Relaxed structures from a DFT study of F on O's site next to a vacancy of O in HfZrO4 (Pc); polar orthorhombic phase, Hf and Zr in alternate (001) planes, on the O site with 2 Hf and 1 Zr at a mean 2.11 Å and the O site with 2 Hf and 2 Zr at a mean 2.19 Å

They can include metastable forms, forms that only their symmetry keeps from distorting, and reference structures, such as a clean host or a free molecule. Many lattices were held, and may come from another functional. Learned potentials proposed many of the starting structures, and made any amorphous part.

A supercell with the defect (1 F, 24 Hf, 94 O and 24 Zr atoms, net moment 1 μB), relaxed in HSE06:
143
Lattice="-5.2731 -10.1022 5.0861 -5.25 5.0511 -10.1482 5.2808 -5.0511 -10.1641" pbc="T T T"
Zr -0.107 -1.12 -17.864
O -1.404 0.091 -16.496
O -1.355 -4.81 -16.406
F -0.673 -2.226 -15.914
Hf -2.338 -6.213 -15.163
Hf -2.527 -1.12 -15.182
Hf 0.193 -4.069 -15.117
O -3.776 -5.209 -13.975
O -1.196 0.177 -13.973
O -3.828 -0.156 -13.945
O -1.9 -2.179 -13.475
O -4.542 -7.923 -13.418
O -1.916 -7.207 -13.4
O 0.687 -2.907 -13.389
O -4.539 -2.837 -13.449
Zr -2.765 -8.911 -12.669
Zr -5.402 -6.239 -12.681
Zr -0.144 -6.209 -12.743
Zr -2.773 -3.857 -12.694
Zr 2.514 -3.849 -12.66
Zr -0.146 -1.197 -12.679
Zr -2.772 1.205 -12.657
O -1.382 -4.878 -11.46
O -4.062 -10.305 -11.416
O -1.422 -9.944 -11.412
O -4.029 -5.243 -11.41
O 1.264 -5.223 -11.396
O 3.88 -4.863 -11.415
O -4.041 -0.18 -11.394
O -1.405 0.173 -11.408
O -3.357 -7.921 -10.867
O -5.991 -7.278 -10.885
O -0.741 -7.275 -10.858
O 1.931 -2.839 -10.865
O -5.982 -2.205 -10.88
O -0.714 -2.2 -10.872
O -3.353 2.199 -10.865
O -3.333 -2.853 -10.848
Hf 0.181 -8.918 -10.156
Hf -2.424 -6.234 -10.17
Hf 2.812 -6.223 -10.158
Hf 0.202 -3.88 -10.163
Hf -2.455 -11.311 -10.147
Hf -5.08 -8.934 -10.139
Hf -5.062 -3.88 -10.15
Hf -2.445 -1.175 -10.128
Hf -5.084 1.177 -10.128
O -3.834 -10.302 -8.891
O -1.194 -9.922 -8.894
O -3.815 -5.24 -8.892
O 1.451 -5.229 -8.872
O -6.435 -4.878 -8.884
O -1.185 -4.874 -8.911
O 4.08 -4.84 -8.915
O -3.821 -0.16 -8.869
O -6.461 0.187 -8.852
O -1.18 0.174 -8.886
O 0.723 -7.92 -8.352
O -4.537 -2.865 -8.368
O -7.187 -2.178 -8.379
O -1.925 -12.275 -8.347
O -4.559 -7.939 -8.35
O -7.183 -7.233 -8.341
O -1.926 -7.226 -8.339
O 3.365 -7.213 -8.322
O 0.715 -2.872 -8.349
O -1.916 -2.178 -8.335
O -4.564 2.196 -8.329
Zr -0.134 -11.265 -7.614
Zr -2.781 -8.925 -7.616
Zr 2.481 -8.918 -7.616
Zr -5.406 -6.242 -7.608
Zr -0.153 -6.236 -7.614
Zr -2.776 -3.875 -7.618
Zr 2.48 -3.854 -7.604
Zr -8.023 -3.841 -7.569
Zr -5.41 -1.211 -7.607
Zr -0.143 -1.178 -7.614
Zr -2.796 1.192 -7.567
O 1.236 -10.245 -6.358
O -4.037 -10.285 -6.329
O -1.403 -9.91 -6.337
O -9.298 -5.226 -6.313
O -4.037 -5.242 -6.338
O 1.199 -5.215 -6.316
O -6.672 -4.913 -6.333
O -1.41 -4.87 -6.34
O -4.023 -0.255 -6.303
O -1.404 0.178 -6.325
O -6.011 -2.294 -5.919
O -0.715 -12.283 -5.806
O -3.349 -7.909 -5.798
O 1.954 -7.87 -5.811
O -5.99 -7.268 -5.79
O -0.706 -7.247 -5.802
O -8.599 -2.851 -5.77
O -3.334 -2.878 -5.791
O 1.919 -2.861 -5.791
O -0.714 -2.191 -5.796
O -3.394 2.166 -5.767
Hf 0.205 -13.94 -5.093
Hf -2.44 -11.263 -5.068
Hf -5.079 -8.932 -5.062
Hf 0.204 -8.921 -5.078
Hf -7.706 -6.233 -5.062
Hf -2.447 -6.235 -5.075
Hf -5.069 -3.886 -5.072
Hf 0.162 -3.857 -5.062
Hf -2.435 -1.196 -5.066
O -3.817 -10.279 -3.802
O -1.172 -9.922 -3.815
O -3.833 -5.259 -3.812
O -9.102 -5.23 -3.803
O -6.469 -4.87 -3.806
O -1.202 -4.874 -3.809
O -3.796 -0.17 -3.772
O -1.182 0.173 -3.804
O -1.929 -12.276 -3.27
O -4.567 -7.931 -3.263
O -7.207 -7.235 -3.253
O -1.931 -7.235 -3.273
O -4.545 -2.894 -3.295
O 0.705 -2.86 -3.267
O -1.917 -2.184 -3.262
Zr -2.788 -8.913 -2.521
Zr -5.429 -6.243 -2.524
Zr -0.171 -6.237 -2.516
Zr -2.808 -3.864 -2.536
Zr -0.147 -1.174 -2.519
O -1.413 -9.929 -1.256
O -4.064 -5.228 -1.258
O -4.044 -10.288 -1.242
O -1.421 -4.863 -1.242
O -3.368 -7.898 -0.725
O -6.005 -7.266 -0.711
O -3.356 -2.856 -0.711
O -0.722 -2.184 -0.692
Hf -2.456 -11.272 0.017
Hf -5.083 -8.929 0.027
Hf -2.466 -6.225 0.003
O -3.817 -10.267 1.284
O -3.838 -5.232 1.262
O -4.568 -7.915 1.823
